Relaxed structures: amorphous Co70B21C9

A learned potential made each cell by melting and quenching, and DFT then relaxed it at 0 K.

A cell of the glass, with its volume free (B21C9Co69), relaxed in r2SCAN:
99
Lattice="9.6757 0 0 0 9.6757 0 0 0 9.6757" pbc="T T T"
B 2.232 4.582 0.112
Co 3.518 2.58 0.222
Co 0.025 8.518 0.256
Co 1.678 6.624 0.528
Co 8.639 5.904 0.635
B 9.074 3.778 0.724
B 7.421 4.331 0.697
B 6.579 6.071 0.83
Co 1.658 0.644 0.946
Co 5.53 4.148 1.045
B 3.632 0.611 1.129
Co 3.252 8.341 1.065
Co 7.527 2.346 1.184
B 8.457 0.175 1.315
Co 5.346 1.57 1.364
Co 7.489 7.926 1.54
B 1.96 2.894 1.673
Co 0.883 4.658 1.672
B 1.402 8.354 1.766
Co 5.281 9.003 1.762
Co 0.133 2.17 1.933
Co 3.302 4.545 1.881
Co 4.817 6.503 2.001
C 4.613 3.221 2.376
Co 7.048 0.439 2.697
Co 3.35 1.909 2.698
Co 8.444 4.125 2.692
Co 6.887 5.83 2.828
Co 0.353 6.868 2.767
Co 9.579 9.342 2.801
Co 6.244 2.701 3.17
B 4.242 8.005 3.294
Co 2.79 6.458 3.421
B 8.26 7.703 3.415
C 0.377 5.072 3.462
Co 2.632 9.067 3.576
Co 2.007 3.941 3.726
Co 4.846 4.638 3.699
Co 6.222 7.981 3.688
Co 8.464 1.95 3.801
Co 1.266 1.506 3.974
Co 5.014 0.502 4.154
C 1.48 7.643 4.166
C 3.169 1.196 4.436
Co 8.588 5.87 4.476
C 9.539 0.444 4.615
Co 0.007 3.658 4.834
Co 7.152 3.979 4.825
Co 7.682 0.006 4.911
B 6.556 1.758 4.96
Co 4.657 6.627 5.033
Co 9.613 8.205 5.046
B 7.635 7.584 5.088
B 4.311 8.546 5.107
Co 4.714 2.718 5.312
Co 1.071 6.005 5.444
Co 3.137 4.819 5.55
C 5.302 4.663 5.58
Co 2.457 2.467 5.758
Co 2.358 8.05 5.868
Co 6.768 6.03 6.148
Co 6.101 8.398 6.067
Co 8.244 2.126 6.193
Co 0.84 0.492 6.287
Co 3.691 0.462 6.292
B 8.713 6.844 6.336
Co 8.583 4.8 6.738
Co 6.029 1.069 6.897
C 1.627 4.868 6.85
Co 0.664 3.205 7.024
Co 6.285 3.557 6.961
Co 4.685 5.47 7.185
Co 4.22 7.963 7.389
Co 8.237 9.497 7.404
Co 0.398 7.765 7.475
B 5.941 7.011 7.629
B 9.488 1.57 7.684
B 4.293 2.23 7.685
Co 2.463 6.389 7.665
Co 2.876 3.912 7.929
B 6.149 8.807 8.008
Co 2.28 1.493 8.055
B 7.622 1.599 8.12
B 0.528 0.047 8.339
Co 7.818 7.295 8.327
Co 2.325 8.855 8.46
Co 8.34 3.384 8.595
B 4.813 3.94 8.59
Co 0.605 5.112 8.556
Co 6.549 5.23 8.698
Co 4.502 0.342 8.884
Co 6.011 2.413 9.002
C 0.005 6.835 9.083
C 3.448 7.385 9.121
Co 9.118 1.19 9.518
Co 1.053 2.938 9.476
Co 3.948 5.593 9.512
Co 5.457 7.559 9.534
Co 6.895 0.112 9.608

A cell of the glass, with its volume free (B21C9Co71), relaxed in r2SCAN:
101
Lattice="9.7469 0 0 0 9.7469 0 0 0 9.7469" pbc="T T T"
B 9.362 9.093 0.149
Co 1.572 9.63 0.125
Co 0.671 7.225 0.197
Co 5.809 1.902 0.349
Co 6.297 6.904 0.411
Co 8.62 5.732 0.49
C 6.532 5.011 0.732
B 7.82 1.643 0.809
Co 2.97 6.637 0.824
Co 3.708 0.621 0.896
Co 7.705 3.57 0.911
Co 1.991 2.257 1.071
Co 0.951 4.828 1.083
Co 3.195 4.37 1.218
B 4.082 2.558 1.306
Co 8.205 7.929 1.349
Co 4.566 8.181 1.533
B 0.357 8.662 1.695
Co 6.464 9.631 1.656
B 1.043 0.605 2.005
Co 9.585 2.641 1.951
Co 8.747 0.415 2.077
Co 5.582 3.725 2.098
Co 2.259 8.351 2.228
B 6.877 2.068 2.253
B 8.953 4.683 2.364
Co 7.187 5.699 2.416
B 6.352 7.538 2.401
Co 4.723 5.958 2.457
Co 0.147 6.67 2.667
Co 4.924 1.311 2.839
C 3.9 9.371 2.821
C 1.395 2.468 3.033
Co 3.309 3.25 3.222
Co 2.508 5.848 3.195
Co 2.541 0.944 3.363
Co 7.777 3.416 3.569
Co 0.718 4.181 3.563
Co 7.941 8.112 3.728
Co 5.499 8.771 3.703
Co 0.52 9.132 3.718
Co 7.179 0.814 3.883
B 6.149 4.691 3.885
B 1.616 7.442 4.081
Co 9.618 1.742 4.221
Co 5.577 2.808 4.446
Co 8.378 5.582 4.534
Co 6.142 6.6 4.528
Co 3.234 8.548 4.454
B 9.608 7.417 4.584
C 3.808 1.837 4.726
C 2.371 4.584 4.703
Co 4.296 4.909 4.819
Co 1.938 2.74 5.073
B 6.827 8.856 5.228
Co 0.964 5.85 5.274
C 0.842 0.43 5.373
Co 5.242 0.676 5.506
Co 8.761 9.648 5.626
Co 9.251 3.762 5.831
Co 2.625 0.69 5.884
Co 7.462 1.96 5.85
Co 1.214 8.329 5.948
C 4.966 6.261 6.005
Co 6.608 4.23 6.078
Co 3.122 6.693 6.124
Co 5.038 8.186 6.106
Co 8.625 7.285 6.294
Co 4.26 2.692 6.485
C 8.091 5.346 6.57
B 3.167 8.671 6.578
Co 2.35 4.367 6.662
Co 0.422 1.704 6.815
Co 6.528 6.553 7.052
B 2.399 2.264 7.248
B 1.53 6.166 7.212
Co 6.977 9.087 7.176
Co 4.582 4.934 7.351
B 8.266 0.96 7.536
Co 6.032 1.54 7.746
B 0.317 7.313 7.742
Co 9.483 5.371 7.806
Co 8.234 2.972 7.913
Co 9.731 9.273 7.959
Co 3.472 0.3 8.124
B 5.626 3.428 8.212
Co 2.208 7.849 8.189
C 6.291 7.825 8.435
Co 4.441 7.137 8.491
Co 1.164 3.412 8.573
Co 7.045 4.867 8.57
Co 8.221 7.51 8.697
B 1.845 1.531 8.782
Co 2.532 5.326 8.796
Co 3.7 2.768 8.912
Co 7.664 0.155 9.316
Co 5.389 9.275 9.251
B 9.245 3.978 9.413
Co 9.573 1.637 9.479
Co 4.859 4.969 9.65
B 3.329 8.567 9.709

A cell of the glass, with its volume free (B21C9Co69), relaxed in r2SCAN:
99
Lattice="9.6659 0 0 0 9.6659 0 0 0 9.6659" pbc="T T T"
Co 0.477 3.728 0.059
Co 5.292 5.542 0.197
Co 8.896 7.02 0.333
Co 5.058 0.146 0.412
B 4.95 3.305 0.487
B 7.055 0.922 0.643
C 3.31 0.878 0.733
C 9.367 5.3 0.764
Co 7.22 8.593 0.762
Co 3.182 4.22 0.903
Co 3.303 7.001 0.907
Co 1.502 1.488 1.072
Co 7.111 2.831 1.266
B 9.326 2.532 1.478
Co 1.186 5.85 1.679
Co 1.157 8.264 1.761
Co 8.761 0.699 1.916
Co 6.996 6.187 1.869
Co 5.322 7.929 1.885
Co 4.043 2.124 1.983
B 4.732 6.051 2.018
B 8.658 8.033 2.098
Co 3.255 9.387 2.101
Co 8.923 4.308 2.275
Co 6.245 0.613 2.532
Co 1.562 3.491 2.519
Co 5.353 4.219 2.51
C 5.854 2.43 2.591
B 1.257 0.525 2.91
B 3.037 7.518 2.92
Co 3.186 5.471 3.028
B 7.319 4.876 3.549
C 0.644 5.027 3.52
Co 8.801 6.419 3.48
B 4.159 0.733 3.604
B 3.429 3.612 3.593
Co 7.41 2.601 3.721
Co 7.225 8.231 3.658
Co 9.648 8.838 3.725
B 7.947 0.546 3.766
Co 5.546 6.216 3.902
Co 9.634 1.716 4.03
Co 2.452 1.873 4.029
Co 1.357 6.796 4.009
Co 4.767 8.573 3.977
Co 2.429 9.036 4.222
Co 4.944 2.477 4.258
Co 9.023 4.198 4.841
Co 1.849 4.404 4.874
Co 6.284 0.488 5.021
Co 3.45 6.87 5.027
Co 6.458 4.19 5.302
B 0.985 2.745 5.484
Co 4.157 4.497 5.493
Co 7.25 6.367 5.456
Co 8.713 0.09 5.641
Co 3.903 0.629 5.621
B 1.354 8.198 5.564
B 7.177 2.315 5.725
Co 9.157 7.459 5.668
C 5.317 5.983 5.843
Co 1.383 0.757 5.89
B 7.243 8.493 5.903
Co 5.426 7.939 6.226
Co 5.241 2.342 6.586
Co 9.057 2.304 6.609
Co 2.851 2.661 6.582
C 2.646 4.899 6.63
Co 1.426 6.407 6.711
Co 2.973 8.429 6.835
Co 7.137 0.801 7.189
Co 0.965 4.018 7.199
Co 8.746 5.525 7.169
Co 3.975 6.23 7.252
B 2.833 0.723 7.421
Co 0.647 8.726 7.419
Co 7.184 3.513 7.48
Co 6.307 5.766 7.627
Co 4.881 0.183 7.676
B 9.089 0.58 7.723
C 9.547 7.067 7.909
Co 7.823 7.976 7.873
C 8.991 3.704 8.088
Co 4.51 3.985 8.122
Co 1.182 1.625 8.228
C 3.208 7.359 8.616
Co 2.452 5.318 8.71
B 2.234 3.341 8.753
Co 5.122 7.782 8.839
B 7.755 0.076 8.927
Co 6.005 1.956 8.9
Co 3.574 1.932 8.975
Co 8.521 1.987 9.119
Co 1.342 7.266 9.148
Co 2.72 9.219 9.151
B 6.267 3.881 9.262
Co 7.891 4.88 9.398
B 6.931 6.776 9.38
Co 0.033 9.376 9.623

A cell of the glass, with its volume free (B21C9Co71), relaxed in r2SCAN:
101
Lattice="9.7577 0 0 0 9.7577 0 0 0 9.7577" pbc="T T T"
B 6.063 6.101 0.106
Co 8.08 3.249 0.221
C 1.59 3.499 0.448
C 1.474 6.47 0.436
Co 6.154 0.14 0.525
Co 3.853 0.951 0.483
C 4.63 8.657 0.502
Co 0.443 8.059 0.618
B 7.649 8.52 0.55
Co 5.788 2.674 0.683
Co 0.371 2.207 0.976
Co 8.319 6.691 1.005
Co 0.278 4.769 1.141
Co 3.263 3.133 1.183
Co 2.83 8.438 1.384
Co 6.833 4.913 1.539
B 0.333 0.291 1.584
B 4.835 5.869 1.63
Co 6.027 7.554 1.572
Co 2.705 5.823 1.69
Co 7.702 1.406 1.892
B 4.663 9.15 2.002
Co 2.361 1.163 2.245
Co 8.567 8.87 2.328
C 6.639 3.16 2.372
Co 4.944 1.471 2.482
B 8.563 5.363 2.548
Co 4.867 4.1 2.627
Co 0.476 6.719 2.665
Co 8.737 3.325 2.773
B 0.381 1.543 2.938
Co 1.528 3.426 2.858
C 2.241 7.439 2.882
B 5.774 6.033 3.133
Co 4.141 7.232 3.206
Co 1.14 9.109 3.18
Co 6.233 9.399 3.193
Co 7.558 6.934 3.574
Co 3.645 9.595 3.774
Co 6.988 4.642 3.906
Co 2.888 5.159 3.935
Co 6.687 2.204 3.997
Co 3.691 2.575 4.12
C 7.77 8.875 4.14
Co 9.69 5.066 4.215
Co 8.941 0.76 4.44
B 0.192 2.702 4.373
B 5.216 0.914 4.51
Co 1.698 1.212 4.679
Co 2.134 7.485 4.722
Co 9.322 7.983 4.651
Co 1.777 3.7 5.215
C 3.677 6.406 5.181
Co 5.564 6.816 5.154
Co 4.789 4.607 5.335
Co 6.799 0.063 5.45
C 6.524 3.617 5.357
B 0.93 9.154 5.446
B 2.711 9.22 5.486
Co 8.343 2.999 5.622
B 8.804 6.301 5.552
Co 5.427 2.323 6.091
Co 4.425 0.147 6.233
C 8.02 1.226 6.178
Co 7.287 5.117 6.278
Co 7.466 7.681 6.407
Co 3.105 2.088 6.472
Co 2.38 5.663 6.504
Co 0.076 4.837 6.596
Co 3.71 7.65 6.621
Co 0.671 2.18 6.662
Co 0.547 7.432 6.807
B 5.6 8.33 6.836
Co 9.184 9.651 6.822
Co 1.927 0.033 7.208
B 1.835 3.827 7.286
B 8.603 6.31 7.312
Co 3.966 3.991 7.509
B 8.339 3.915 7.593
Co 5.57 6.027 7.622
Co 6.683 0.196 7.798
Co 8.364 1.971 7.866
B 3.614 6.076 8
Co 6.331 3.51 8.054
Co 4.777 1.756 8.291
B 0.431 1.137 8.384
Co 8.539 7.933 8.548
B 0.494 8.958 8.457
Co 4.109 9.127 8.491
Co 2.16 7.556 8.618
Co 2.283 2.316 8.739
Co 0.268 3.645 8.697
Co 0.188 6.073 8.831
Co 7.616 5.398 8.873
Co 6.27 7.892 8.856
Co 2.332 4.956 9.142
B 6.998 1.633 9.243
Co 4.774 4.555 9.634
Co 8.755 0.344 9.712
Co 4.184 6.871 9.733
Co 1.665 0.242 9.751
